Relaxed structures from a DFT study of an adlayer of SiH on Si-terminated MnP-type RhSi(011) (axes b < a < c)

They can include metastable forms and reference structures, such as a clean host or a free molecule. Learned potentials proposed many of the starting structures, and made any amorphous part.

A slab (H21Rh48Si69), relaxed in rev-vdW-DF2 with the first 48 atoms held:
138
Lattice="13.2151 0 0 -5.5688 11.9845 0 0 0 25" pbc="T T F"
Si 12.645 1.027 6
Si 5.431 1.414 6
Si 7.949 4.023 6
Si 0.735 4.41 6
Si 3.253 7.019 6
Si 9.255 7.406 6
Si -1.443 10.016 6
Si 4.559 10.403 6
Rh 10.353 0.718 6.726
Rh 1.421 2.201 6.726
Rh 5.657 3.714 6.726
Rh 9.94 5.197 6.726
Rh 0.961 6.71 6.726
Rh 5.244 8.194 6.726
Rh -3.735 9.707 6.726
Rh 0.548 11.19 6.726
Rh 3.475 0.243 6.992
Rh 7.711 1.756 6.992
Rh -1.221 3.239 6.992
Rh 3.015 4.752 6.992
Rh 7.298 6.235 6.992
Rh -1.681 7.748 6.992
Rh 2.602 9.231 6.992
Rh 6.838 10.744 6.992
Si 3.701 2.543 7.718
Si 9.702 2.93 7.718
Si -0.995 5.539 7.718
Si 5.006 5.926 7.718
Si 7.524 8.535 7.718
Si 0.31 8.922 7.718
Si 2.828 11.531 7.718
Si -4.386 11.918 7.718
Si 0.161 2.173 8.795
Si 6.162 2.559 8.795
Si 8.68 5.169 8.795
Si 1.466 5.556 8.795
Si 3.984 8.165 8.795
Si -3.23 8.552 8.795
Si -0.712 11.161 8.795
Si 5.289 11.548 8.795
Rh 6.848 0.35 9.521
Rh 11.084 1.863 9.521
Rh 2.152 3.346 9.521
Rh 6.388 4.859 9.521
Rh -2.544 6.343 9.521
Rh 1.692 7.856 9.521
Rh 5.975 9.339 9.521
Rh -3.004 10.852 9.521
Rh 4.229 1.391 9.727
Rh 8.45 2.921 9.764
Rh -0.506 4.365 9.807
Rh 3.748 5.928 9.771
Rh 8.06 7.414 9.797
Rh -0.938 8.92 9.816
Rh 3.368 10.402 9.827
Rh 7.588 11.924 9.848
Si 4.418 3.707 10.427
Si 5.76 7.098 10.435
Si 9.119 0.731 10.461
Si 1.964 1.09 10.479
Si -0.27 6.691 10.476
Si 1.078 10.057 10.518
Si 10.432 4.063 10.565
Si 8.234 9.712 10.553
Si 5.68 0.351 11.619
Si 11.671 0.796 11.63
Si 0.888 3.345 11.571
Si 6.911 3.764 11.572
Si 9.468 6.408 11.595
Si 2.223 6.801 11.593
Si -2.492 9.753 11.644
Si 4.85 9.371 11.665
Rh 3.369 0.087 12.248
Rh 7.113 6.053 12.248
Rh 2.881 4.522 12.26
Rh 7.641 1.653 12.359
Rh 4.955 2.528 12.378
Rh -1.722 7.552 12.361
Rh 2.542 9.113 12.421
Rh 0.289 5.561 12.548
Rh 4.466 6.985 12.475
Rh 6.808 10.595 12.521
Rh 4.072 11.548 12.523
Rh 0.678 1.091 12.578
Rh 8.784 8.53 12.616
Rh -0.217 10.033 12.581
Rh -1.362 3.136 12.65
Rh 9.181 4.192 12.666
Si 9.845 1.91 13.064
Si 5.148 4.812 13.219
Si 2.691 2.307 13.254
Si -2.01 5.392 13.274
Si 0.593 7.907 13.28
Si 6.488 8.22 13.338
Si 1.79 11.286 13.299
Si -4.08 10.906 13.43
Si 4.486 0.287 14.344
Si 2.144 5.068 14.414
Si 7.595 5.439 14.407
Si 7.372 2.371 14.706
Si -0.023 4.238 14.678
Si -2.027 7.854 14.695
Si 3.312 9.196 14.669
Si 10.131 0.136 14.788
Si 0.47 1.947 14.796
Si 3.906 6.872 14.763
Si 11.396 2.192 14.909
Si 8.895 7.662 14.883
Si 6.523 10.95 14.863
Si -1.051 9.976 15.034
Si 9.779 5.396 15.094
Si 6.658 0.264 15.288
Si 5.476 3.668 15.27
Si 1.621 7.302 15.318
Si 3.642 2.2 15.443
Si 5.618 8.904 15.431
H 2.89 4.334 15.538
H 8.503 2.737 15.627
H 6.825 5.906 15.613
H -1.152 7.054 15.645
Si -3.233 10.729 15.677
H 2.576 9.841 15.827
H 9.16 0.208 15.934
H 10.737 3.075 15.925
H -0.669 4.759 15.924
H 7.525 11.443 15.878
H 1.07 1.471 16.079
H 4.454 6.352 16.059
H 8.224 7.959 16.187
H -0.101 9.762 16.18
H 9.946 5.033 16.536
H -3.846 9.677 16.548
H -3.212 11.944 16.546
H 5.642 4.344 16.612
H 1.074 11.73 16.702
H 3.082 2.201 16.842
H 1.292 7.208 16.78
H 5.718 8.344 16.818

A slab (H21Rh48Si69), relaxed in rev-vdW-DF2 with the first 48 atoms held:
138
Lattice="13.2151 0 0 -5.5688 11.9845 0 0 0 25" pbc="T T F"
Si 12.645 1.027 6
Si 5.431 1.414 6
Si 7.949 4.023 6
Si 0.735 4.41 6
Si 3.253 7.019 6
Si 9.255 7.406 6
Si -1.443 10.016 6
Si 4.559 10.403 6
Rh 10.353 0.718 6.726
Rh 1.421 2.201 6.726
Rh 5.657 3.714 6.726
Rh 9.94 5.197 6.726
Rh 0.961 6.71 6.726
Rh 5.244 8.194 6.726
Rh -3.735 9.707 6.726
Rh 0.548 11.19 6.726
Rh 3.475 0.243 6.992
Rh 7.711 1.756 6.992
Rh -1.221 3.239 6.992
Rh 3.015 4.752 6.992
Rh 7.298 6.235 6.992
Rh -1.681 7.748 6.992
Rh 2.602 9.231 6.992
Rh 6.838 10.744 6.992
Si 3.701 2.543 7.718
Si 9.702 2.93 7.718
Si -0.995 5.539 7.718
Si 5.006 5.926 7.718
Si 7.524 8.535 7.718
Si 0.31 8.922 7.718
Si 2.828 11.531 7.718
Si -4.386 11.918 7.718
Si 0.161 2.173 8.795
Si 6.162 2.559 8.795
Si 8.68 5.169 8.795
Si 1.466 5.556 8.795
Si 3.984 8.165 8.795
Si -3.23 8.552 8.795
Si -0.712 11.161 8.795
Si 5.289 11.548 8.795
Rh 6.848 0.35 9.521
Rh 11.084 1.863 9.521
Rh 2.152 3.346 9.521
Rh 6.388 4.859 9.521
Rh -2.544 6.343 9.521
Rh 1.692 7.856 9.521
Rh 5.975 9.339 9.521
Rh -3.004 10.852 9.521
Rh 4.192 1.375 9.785
Rh 8.461 2.939 9.805
Rh -0.471 4.4 9.788
Rh 3.774 5.946 9.808
Rh 8.037 7.367 9.813
Rh -0.927 8.941 9.773
Rh 3.337 10.38 9.768
Rh 7.593 11.93 9.773
Si 4.43 3.708 10.429
Si -0.274 6.734 10.426
Si 9.143 0.69 10.509
Si 10.454 4.09 10.525
Si 5.804 7.054 10.545
Si 8.228 9.716 10.504
Si 1.073 10.047 10.544
Si 1.916 1.072 10.602
Si 5.579 0.387 11.568
Si 11.68 0.853 11.613
Si 0.933 3.36 11.613
Si 7.003 3.873 11.623
Si 2.235 6.811 11.585
Si 4.83 9.432 11.608
Si -2.459 9.83 11.599
Si 9.439 6.384 11.664
Rh -1.739 7.598 12.249
Rh 7.61 1.551 12.334
Rh 2.938 4.573 12.306
Rh 6.816 10.674 12.334
Rh 4.996 2.611 12.414
Rh -1.388 3.143 12.394
Rh 2.562 9.145 12.427
Rh 3.364 0.159 12.536
Rh 0.227 5.516 12.45
Rh 4.485 7.056 12.549
Rh 8.778 8.586 12.524
Rh 9.168 4.11 12.618
Rh -0.204 10.023 12.737
Rh 0.694 1.211 12.823
Rh 4.126 11.588 12.768
Rh 7.229 6.17 12.887
Si 5.247 4.847 13.115
Si 1.771 11.293 13.051
Si 9.851 1.97 13.166
Si -2.001 5.44 13.349
Si 0.623 7.804 13.265
Si 6.446 8.416 13.333
Si -4.132 10.912 13.267
Si 2.798 2.427 13.413
Si -1.618 8.764 14.33
Si 2.888 5.417 14.465
Si 6.988 1.236 14.621
Si 3.728 10.053 14.631
Si 11.692 2.573 14.687
Si 0.564 4.857 14.707
Si 8.548 7.273 14.735
Si 3.807 7.707 14.761
Si 7.198 11.47 14.799
Si 10.629 0.394 14.872
Si 0.759 2.474 14.94
Si 0.118 11.094 14.899
Si 3.651 0.177 14.96
Si -3.718 9.444 15.022
Si 8.764 4.065 15.074
Si 6.646 5.071 15.056
Si 10.22 5.795 15.433
Si 1.595 7.298 15.371
Si 6.018 9.518 15.373
H 8.133 0.891 15.521
H -1.003 7.989 15.482
H 3.679 4.848 15.614
Si 3.627 2.38 15.689
Si 5.853 2.931 15.732
H 10.998 3.514 15.654
H 2.874 10.438 15.799
H -0.242 5.351 15.883
H 4.702 7.33 15.911
H 7.663 7.441 15.946
H -2.851 11.421 15.873
H 8.75 2.904 16.026
H -5.33 11.964 16.045
H 0.646 10.342 16.087
H 9.98 0.414 16.222
H 6.126 5.894 16.189
H 1.111 1.885 16.268
H -3.929 9.689 16.493
H -2.359 6.143 16.747
H 1.207 7.272 16.819
H 5.978 9.028 16.799
H 2.982 2.757 16.989
H 6.303 2.943 17.181

A slab (H22Rh48Si70), relaxed in rev-vdW-DF2 with the first 48 atoms held:
140
Lattice="13.2151 0 0 -5.5688 11.9845 0 0 0 25" pbc="T T F"
Si 12.645 1.027 6
Si 5.431 1.414 6
Si 7.949 4.023 6
Si 0.735 4.41 6
Si 3.253 7.019 6
Si 9.255 7.406 6
Si -1.443 10.016 6
Si 4.559 10.403 6
Rh 10.353 0.718 6.726
Rh 1.421 2.201 6.726
Rh 5.657 3.714 6.726
Rh 9.94 5.197 6.726
Rh 0.961 6.71 6.726
Rh 5.244 8.194 6.726
Rh -3.735 9.707 6.726
Rh 0.548 11.19 6.726
Rh 3.475 0.243 6.992
Rh 7.711 1.756 6.992
Rh -1.221 3.239 6.992
Rh 3.015 4.752 6.992
Rh 7.298 6.235 6.992
Rh -1.681 7.748 6.992
Rh 2.602 9.231 6.992
Rh 6.838 10.744 6.992
Si 3.701 2.543 7.718
Si 9.702 2.93 7.718
Si -0.995 5.539 7.718
Si 5.006 5.926 7.718
Si 7.524 8.535 7.718
Si 0.31 8.922 7.718
Si 2.828 11.531 7.718
Si -4.386 11.918 7.718
Si 0.161 2.173 8.795
Si 6.162 2.559 8.795
Si 8.68 5.169 8.795
Si 1.466 5.556 8.795
Si 3.984 8.165 8.795
Si -3.23 8.552 8.795
Si -0.712 11.161 8.795
Si 5.289 11.548 8.795
Rh 6.848 0.35 9.521
Rh 11.084 1.863 9.521
Rh 2.152 3.346 9.521
Rh 6.388 4.859 9.521
Rh -2.544 6.343 9.521
Rh 1.692 7.856 9.521
Rh 5.975 9.339 9.521
Rh -3.004 10.852 9.521
Rh 4.213 1.397 9.755
Rh 8.462 2.931 9.792
Rh -0.505 4.354 9.799
Rh 3.755 5.941 9.779
Rh 8.045 7.403 9.801
Rh -0.931 8.936 9.782
Rh 3.363 10.401 9.797
Rh 7.587 11.935 9.882
Si 4.423 3.724 10.413
Si -0.265 6.686 10.435
Si 9.167 0.7 10.504
Si 1.964 1.078 10.528
Si 5.763 7.106 10.456
Si 1.082 10.056 10.488
Si 10.46 4.048 10.565
Si 8.225 9.706 10.586
Si 5.603 0.322 11.531
Si 0.878 3.366 11.578
Si 6.909 3.787 11.571
Si 9.42 6.381 11.596
Si 2.206 6.802 11.59
Si -2.51 9.813 11.624
Si 11.65 0.854 11.682
Si 4.852 9.424 11.651
Rh -1.759 7.542 12.208
Rh 7.595 1.564 12.257
Rh 2.892 4.545 12.262
Rh 7.082 6.086 12.314
Rh 3.369 0.131 12.405
Rh 4.937 2.515 12.408
Rh 2.513 9.129 12.383
Rh 0.264 5.581 12.54
Rh 4.428 7.016 12.478
Rh -0.242 10.051 12.54
Rh 0.683 1.14 12.63
Rh 9.137 4.129 12.599
Rh 6.815 10.653 12.572
Rh -1.375 3.176 12.723
Rh 8.829 8.587 12.687
Rh 4.057 11.556 12.732
Si 9.783 1.959 13.229
Si 0.53 7.917 13.237
Si 1.723 11.294 13.237
Si 2.67 2.397 13.324
Si 5.138 4.856 13.253
Si 6.485 8.286 13.3
Si -2.084 5.452 13.364
Si -4.095 10.94 13.483
Si 6.489 2.136 14.225
Si 2.107 5.214 14.357
Si -2.194 8.168 14.375
Si 4.455 0.631 14.509
Si 3.549 9.671 14.51
Si 7.353 5.809 14.629
Si -0.033 4.279 14.658
Si 3.736 7.224 14.724
Si 0.527 2.013 14.845
Si -1.104 10.235 14.894
Si 6.613 11.061 14.93
Si 10.195 0.235 14.958
Si 11.468 2.268 14.981
Si 8.819 7.633 15.046
Si 8.763 4.067 15.116
Si 1.503 7.414 15.301
Si 5.447 3.826 15.41
H -1.248 7.491 15.381
Si 5.73 8.99 15.418
Si 1.068 11.951 15.391
H 7.474 1.319 15.472
H 2.788 4.518 15.545
Si 3.538 2.485 15.589
Si 10.271 5.769 15.572
H 6.327 6.335 15.599
H 2.736 10.063 15.731
Si -3.249 10.832 15.734
H 4.333 6.56 15.941
H -0.552 4.81 15.957
H -0.169 9.785 16.007
H 7.591 11.573 15.964
H 1.126 1.573 16.137
H 10.877 3.108 16.079
H 9.339 0.363 16.186
H 8.404 3.059 16.173
H 8.312 8.271 16.3
H 2.377 0.107 16.536
H 1.051 7.152 16.711
H -3.687 9.797 16.715
H 5.891 4.307 16.768
H 5.666 8.409 16.8
H -2.25 5.989 16.886
H 0.949 11.733 16.869
H 2.95 2.459 16.972

A slab (H22Rh48Si70), relaxed in rev-vdW-DF2 with the first 48 atoms held:
140
Lattice="13.2151 0 0 -5.5688 11.9845 0 0 0 25" pbc="T T F"
Si 12.645 1.027 6
Si 5.431 1.414 6
Si 7.949 4.023 6
Si 0.735 4.41 6
Si 3.253 7.019 6
Si 9.255 7.406 6
Si -1.443 10.016 6
Si 4.559 10.403 6
Rh 10.353 0.718 6.726
Rh 1.421 2.201 6.726
Rh 5.657 3.714 6.726
Rh 9.94 5.197 6.726
Rh 0.961 6.71 6.726
Rh 5.244 8.194 6.726
Rh -3.735 9.707 6.726
Rh 0.548 11.19 6.726
Rh 3.475 0.243 6.992
Rh 7.711 1.756 6.992
Rh -1.221 3.239 6.992
Rh 3.015 4.752 6.992
Rh 7.298 6.235 6.992
Rh -1.681 7.748 6.992
Rh 2.602 9.231 6.992
Rh 6.838 10.744 6.992
Si 3.701 2.543 7.718
Si 9.702 2.93 7.718
Si -0.995 5.539 7.718
Si 5.006 5.926 7.718
Si 7.524 8.535 7.718
Si 0.31 8.922 7.718
Si 2.828 11.531 7.718
Si -4.386 11.918 7.718
Si 0.161 2.173 8.795
Si 6.162 2.559 8.795
Si 8.68 5.169 8.795
Si 1.466 5.556 8.795
Si 3.984 8.165 8.795
Si -3.23 8.552 8.795
Si -0.712 11.161 8.795
Si 5.289 11.548 8.795
Rh 6.848 0.35 9.521
Rh 11.084 1.863 9.521
Rh 2.152 3.346 9.521
Rh 6.388 4.859 9.521
Rh -2.544 6.343 9.521
Rh 1.692 7.856 9.521
Rh 5.975 9.339 9.521
Rh -3.004 10.852 9.521
Rh 4.219 1.4 9.774
Rh 8.451 2.932 9.752
Rh -0.497 4.369 9.816
Rh 3.762 5.934 9.809
Rh 8.015 7.366 9.817
Rh -0.937 8.924 9.788
Rh 3.357 10.409 9.774
Rh 7.583 11.937 9.877
Si 4.432 3.732 10.425
Si 9.164 0.72 10.503
Si 1.959 1.085 10.489
Si 10.465 4.035 10.519
Si -0.256 6.703 10.472
Si 8.24 9.699 10.516
Si 1.061 10.072 10.473
Si 5.76 7.048 10.591
Si 5.608 0.364 11.538
Si 0.876 3.353 11.594
Si 6.922 3.909 11.614
Si 9.447 6.395 11.588
Si 2.264 6.778 11.609
Si 4.794 9.432 11.581
Si -2.445 9.816 11.603
Si 11.62 0.87 11.687
Rh 7.582 1.595 12.187
Rh 2.487 9.075 12.24
Rh 2.894 4.552 12.322
Rh -1.764 7.571 12.279
Rh 3.416 0.154 12.402
Rh 4.974 2.611 12.431
Rh 9.174 4.128 12.455
Rh 0.226 5.555 12.523
Rh 6.784 10.604 12.5
Rh 0.701 1.081 12.564
Rh 8.822 8.585 12.558
Rh -0.175 10.056 12.605
Rh 4.029 11.586 12.72
Rh -1.366 3.097 12.803
Rh 7.231 6.145 12.789
Rh 4.533 7.102 12.754
Si 6.474 8.387 13.226
Si 1.736 11.383 13.229
Si 2.704 2.328 13.271
Si -2.097 5.377 13.333
Si -4.086 10.919 13.33
Si 9.709 2.007 13.408
Si 5.137 4.869 13.394
Si 0.612 7.882 13.363
Si 6.506 1.826 14.293
Si 1.871 5.123 14.34
Si 3.443 9.632 14.294
Si -2.53 8.135 14.411
Si 4.174 0.079 14.614
Si -0.087 3.983 14.708
Si 8.53 7.2 14.705
Si 7.356 4.991 14.849
Si 0.612 1.661 14.853
Si 6.565 10.484 14.853
Si 4.762 11.931 14.947
Si 11.581 1.953 15.028
Si -0.444 9.819 15.046
H 7.721 1.684 15.235
Si 4.1 7.012 15.18
H 2.312 9.723 15.332
Si -2.92 10.309 15.327
Si 8.998 3.38 15.355
Si 5.364 3.498 15.438
Si 1.764 7.202 15.372
Si 0.902 11.664 15.441
Si 10.061 5.461 15.46
H -1.651 7.466 15.456
Si 3.158 2.825 15.574
H 2.675 4.382 15.586
H 3.766 1.062 15.767
Si 5.111 8.942 15.843
H 7.738 10.599 15.784
H 7.871 7.847 15.884
H 1.312 0.916 15.963
H -0.673 4.577 15.959
H 6.858 5.672 16.098
H 4.34 5.834 16.101
H 3.89 11.97 16.177
H 11.145 2.624 16.306
H -0.554 9.177 16.408
H 8.668 2.881 16.742
H 1.088 7.104 16.711
H 6.793 0.102 16.849
H -2.682 5.926 16.811
H -3.333 10.229 16.77
H 5.766 3.803 16.867
H 2.624 2.598 16.962
H 4.853 9.498 17.223

A slab (H22Rh48Si70), relaxed in rev-vdW-DF2 with the first 48 atoms held:
140
Lattice="13.2151 0 0 -5.5688 11.9845 0 0 0 25" pbc="T T F"
Si 12.645 1.027 6
Si 5.431 1.414 6
Si 7.949 4.023 6
Si 0.735 4.41 6
Si 3.253 7.019 6
Si 9.255 7.406 6
Si -1.443 10.016 6
Si 4.559 10.403 6
Rh 10.353 0.718 6.726
Rh 1.421 2.201 6.726
Rh 5.657 3.714 6.726
Rh 9.94 5.197 6.726
Rh 0.961 6.71 6.726
Rh 5.244 8.194 6.726
Rh -3.735 9.707 6.726
Rh 0.548 11.19 6.726
Rh 3.475 0.243 6.992
Rh 7.711 1.756 6.992
Rh -1.221 3.239 6.992
Rh 3.015 4.752 6.992
Rh 7.298 6.235 6.992
Rh -1.681 7.748 6.992
Rh 2.602 9.231 6.992
Rh 6.838 10.744 6.992
Si 3.701 2.543 7.718
Si 9.702 2.93 7.718
Si -0.995 5.539 7.718
Si 5.006 5.926 7.718
Si 7.524 8.535 7.718
Si 0.31 8.922 7.718
Si 2.828 11.531 7.718
Si -4.386 11.918 7.718
Si 0.161 2.173 8.795
Si 6.162 2.559 8.795
Si 8.68 5.169 8.795
Si 1.466 5.556 8.795
Si 3.984 8.165 8.795
Si -3.23 8.552 8.795
Si -0.712 11.161 8.795
Si 5.289 11.548 8.795
Rh 6.848 0.35 9.521
Rh 11.084 1.863 9.521
Rh 2.152 3.346 9.521
Rh 6.388 4.859 9.521
Rh -2.544 6.343 9.521
Rh 1.692 7.856 9.521
Rh 5.975 9.339 9.521
Rh -3.004 10.852 9.521
Rh 3.74 5.903 9.748
Rh 4.229 1.419 9.756
Rh 8.449 2.933 9.776
Rh -0.463 4.4 9.839
Rh 8.003 7.377 9.801
Rh -0.925 8.924 9.812
Rh 3.373 10.416 9.819
Rh 7.573 11.897 9.797
Si 4.418 3.736 10.433
Si 9.121 0.748 10.499
Si 1.921 1.096 10.497
Si 10.481 4.071 10.455
Si -0.246 6.707 10.506
Si 1.087 10.067 10.531
Si 5.715 7.053 10.64
Si 8.208 9.701 10.556
Si 5.667 0.359 11.555
Si 11.659 0.811 11.598
Si 0.969 3.388 11.611
Si 6.898 3.835 11.59
Si 9.438 6.417 11.557
Si 2.393 6.838 11.581
Si 4.858 9.432 11.638
Si -2.441 9.804 11.612
Rh 3.405 0.139 12.242
Rh 7.588 1.548 12.339
Rh -1.763 7.57 12.341
Rh 4.993 2.603 12.422
Rh 9.117 4.059 12.405
Rh 2.954 4.649 12.371
Rh 2.527 9.082 12.393
Rh -1.369 3.102 12.521
Rh 6.862 10.656 12.543
Rh 4.108 11.563 12.541
Rh 0.214 5.5 12.649
Rh 7.236 6.186 12.593
Rh 8.864 8.607 12.583
Rh 0.762 1.157 12.695
Rh -0.143 10.104 12.685
Rh 4.606 7.204 13.009
Si 0.508 7.856 13.213
Si -2.168 5.34 13.293
Si 6.587 8.427 13.342
Si 2.841 2.358 13.419
Si 5.159 4.902 13.378
Si -4.057 10.99 13.372
Si 9.702 2.014 13.483
Si 1.933 11.293 13.493
Si 12.138 1.451 14.221
Si 7.819 4.61 14.331
Si 1.95 5.549 14.301
Si -1.016 11.774 14.297
Si 6.299 1.587 14.378
Si -2.667 8.184 14.485
Si 3.474 8.782 14.508
Si -0.176 4 14.576
Si 8.444 6.993 14.657
Si 5.146 11.672 14.664
Si 0.987 2.041 15.008
Si 0.063 9.457 15.123
Si 6.646 9.93 15.154
Si -2.796 10.458 15.285
Si 5.681 3.722 15.37
Si 10.023 5.097 15.422
Si 1.687 7.641 15.43
H 7.28 1.434 15.515
Si 4.824 6.753 15.492
H -1.898 7.385 15.516
H 1.905 4.767 15.592
Si 3.622 2.628 15.776
Si 9.793 2.747 15.792
H 6.168 6.202 15.849
H -0.748 4.509 15.878
H 7.837 7.445 15.948
H 7.94 10.167 15.866
Si 1.578 11.055 15.893
H 4.281 11.959 15.875
H -0.888 9.072 16.224
H 1.305 1.341 16.299
H 3.819 5.955 16.279
Si 4.902 8.975 16.312
H 3.875 1.288 16.421
H 10.94 2.253 16.645
H 8.567 2.538 16.635
H 10.3 5.761 16.749
H -3.183 10.613 16.732
H 2.789 3.35 16.808
H 6.11 4.094 16.775
H 1.279 7.281 16.836
H 2.636 10.511 16.798
H 0.773 11.945 16.794
H 4.39 9.522 17.611

A slab (H22Rh48Si70), relaxed in rev-vdW-DF2 with the first 48 atoms held:
140
Lattice="13.2151 0 0 -5.5688 11.9845 0 0 0 25" pbc="T T F"
Si 12.645 1.027 6
Si 5.431 1.414 6
Si 7.949 4.023 6
Si 0.735 4.41 6
Si 3.253 7.019 6
Si 9.255 7.406 6
Si -1.443 10.016 6
Si 4.559 10.403 6
Rh 10.353 0.718 6.726
Rh 1.421 2.201 6.726
Rh 5.657 3.714 6.726
Rh 9.94 5.197 6.726
Rh 0.961 6.71 6.726
Rh 5.244 8.194 6.726
Rh -3.735 9.707 6.726
Rh 0.548 11.19 6.726
Rh 3.475 0.243 6.992
Rh 7.711 1.756 6.992
Rh -1.221 3.239 6.992
Rh 3.015 4.752 6.992
Rh 7.298 6.235 6.992
Rh -1.681 7.748 6.992
Rh 2.602 9.231 6.992
Rh 6.838 10.744 6.992
Si 3.701 2.543 7.718
Si 9.702 2.93 7.718
Si -0.995 5.539 7.718
Si 5.006 5.926 7.718
Si 7.524 8.535 7.718
Si 0.31 8.922 7.718
Si 2.828 11.531 7.718
Si -4.386 11.918 7.718
Si 0.161 2.173 8.795
Si 6.162 2.559 8.795
Si 8.68 5.169 8.795
Si 1.466 5.556 8.795
Si 3.984 8.165 8.795
Si -3.23 8.552 8.795
Si -0.712 11.161 8.795
Si 5.289 11.548 8.795
Rh 6.848 0.35 9.521
Rh 11.084 1.863 9.521
Rh 2.152 3.346 9.521
Rh 6.388 4.859 9.521
Rh -2.544 6.343 9.521
Rh 1.692 7.856 9.521
Rh 5.975 9.339 9.521
Rh -3.004 10.852 9.521
Rh 4.223 1.396 9.773
Rh 8.449 2.944 9.753
Rh -0.499 4.368 9.812
Rh 3.757 5.936 9.802
Rh 8.013 7.362 9.818
Rh -0.931 8.927 9.789
Rh 3.36 10.409 9.832
Rh 7.586 11.935 9.864
Si 9.143 0.753 10.449
Si 4.434 3.731 10.417
Si 1.962 1.083 10.481
Si 10.466 4.038 10.521
Si -0.251 6.703 10.464
Si 8.245 9.697 10.501
Si 1.069 10.051 10.515
Si 5.75 7.047 10.583
Si 5.623 0.344 11.555
Si 0.864 3.341 11.585
Si 6.925 3.898 11.61
Si 9.441 6.378 11.583
Si 2.26 6.817 11.621
Si 4.77 9.412 11.614
Si -2.441 9.817 11.601
Si 11.628 0.874 11.669
Rh 7.571 1.588 12.178
Rh 2.891 4.549 12.284
Rh -1.77 7.563 12.259
Rh 3.417 0.147 12.394
Rh 4.967 2.604 12.426
Rh 2.512 9.091 12.437
Rh 9.179 4.119 12.468
Rh 0.216 5.537 12.505
Rh 8.825 8.582 12.545
Rh 6.778 10.585 12.459
Rh 4.058 11.594 12.53
Rh 0.701 1.074 12.551
Rh -0.175 10.06 12.629
Rh -1.363 3.086 12.814
Rh 7.232 6.132 12.768
Rh 4.549 7.088 12.752
Si 6.492 8.375 13.202
Si 2.7 2.323 13.259
Si -2.091 5.368 13.338
Si 0.52 7.854 13.346
Si -4.101 10.919 13.321
Si 1.829 11.322 13.255
Si 9.709 1.984 13.354
Si 5.14 4.846 13.381
Si 6.497 1.777 14.281
Si 1.892 5.097 14.309
Si -2.54 8.149 14.389
Si 4.218 0.081 14.587
Si -0.07 3.963 14.722
Si 8.524 7.214 14.693
Si 3.087 8.989 14.699
Si 0.561 1.65 14.842
Si 6.413 10.493 14.784
Si 4.599 11.914 14.825
Si 7.331 5.023 14.852
Si 11.526 1.876 15.016
Si -0.485 9.827 15.078
H 7.705 1.674 15.233
Si 4.298 6.86 15.182
Si 8.982 3.413 15.322
Si 1.653 7.151 15.348
Si -2.941 10.324 15.316
Si 5.376 3.466 15.422
H -1.654 7.482 15.432
H 2.712 4.38 15.546
Si 10.055 5.48 15.457
Si 0.952 11.619 15.451
Si 3.17 2.803 15.559
H 3.791 1.058 15.749
H 2.157 9.725 15.693
H 7.553 10.67 15.752
H 1.294 0.917 15.94
H 7.872 7.879 15.868
Si 5.138 8.86 15.883
H -0.673 4.544 15.972
H 3.684 11.901 16.022
H 6.759 5.748 16.052
H 11.076 2.583 16.269
H 3.994 5.913 16.323
H -0.595 9.204 16.448
H 8.646 2.892 16.7
H 5.774 3.804 16.846
H -2.681 5.948 16.806
H 1.128 7.088 16.754
H -3.373 10.231 16.753
H 6.799 0.103 16.855
H 2.607 2.612 16.941
H 4.997 9.327 17.31
